Relaxed point defects in Ba2Y2O5 (C2/m)

Each is one defect in a periodic cell, named by the atoms that it adds and removes. Nearby atoms may have rearranged, and its site needn't be the most stable one. Unless it was free, the lattice is the bulk crystal's, which may come from another functional.

One interstitial I atom (Ba16IO40Y16, net moment 1 μB), relaxed in r2SCAN with the lattice free:
73
Lattice="4.0201 8.5481 -6.08 -4.0203 8.5478 6.0803 20.4693 0.0004 -12.297" pbc="T T T"
O 21.949 8.6 -16.669
Y 20.695 8.6 -14.806
O 20.093 6.409 -14.584
O 20.032 10.74 -14.577
O 20.437 4.191 -12.348
Ba 16.004 8.607 -12.298
O 20.437 8.626 -12.347
Ba 18.853 6.409 -12.185
Ba 18.788 10.752 -12.222
O 17.969 4.264 -10.643
O 17.969 8.554 -10.643
O 17.929 12.766 -10.589
O 14.68 4.257 -9.995
O 14.68 8.56 -9.995
O 14.662 12.798 -9.92
Y 14.008 6.409 -9.745
Y 13.965 10.677 -9.709
Y 10.568 6.409 -8.875
Y 16.759 4.299 -8.738
Y 16.759 8.519 -8.738
Y 10.539 10.702 -8.67
Y 16.675 12.766 -8.726
O 15.908 6.409 -8.518
O 9.866 8.535 -8.508
O 16.012 10.626 -8.497
O 12.719 6.409 -7.897
O 12.753 2.158 -7.844
O 12.753 10.66 -7.844
O 12.794 14.957 -7.76
Ba 11.874 4.31 -6.271
Ba 11.874 8.507 -6.271
O 10.235 2.162 -6.202
Ba 5.722 10.669 -6.192
O 10.234 10.656 -6.202
Ba 11.984 12.758 -6.218
O 10.312 14.957 -6.152
Ba 8.54 4.293 -6.068
Ba 14.709 6.409 -6.137
Ba 8.54 8.524 -6.068
Ba 14.768 10.613 -6.142
O 10.26 6.409 -5.997
Ba 8.598 12.781 -6.034
Ba 5.487 6.409 -5.433
O 7.817 14.957 -4.573
O 7.758 2.154 -4.454
O 7.758 10.664 -4.454
O 7.761 6.409 -4.325
O 10.642 8.568 -3.84
O 4.497 10.65 -3.841
Y 3.881 12.742 -3.765
Y 9.97 6.409 -3.628
Y 9.945 10.689 -3.629
Y 3.621 4.217 -3.465
O 3.981 6.409 -3.497
Y 3.621 8.6 -3.465
Y 6.519 10.663 -2.59
O 5.806 4.311 -2.369
O 5.806 8.507 -2.369
O 5.846 12.831 -2.428
Y 6.616 6.409 -2.337
I 2.745 14.957 -2.116
O 2.608 12.344 -1.845
O 2.466 4.153 -1.646
O 2.466 8.664 -1.646
Ba 1.802 6.409 -0.352
Ba 1.702 10.696 -0.112
Ba 4.578 8.584 0.047
O 0.032 12.884 0.005
O 0.032 17.029 0.005
O 0.744 6.408 1.886
O 0.476 10.715 2.239
Y -0.139 8.623 2.315
O -1.413 9.021 4.235
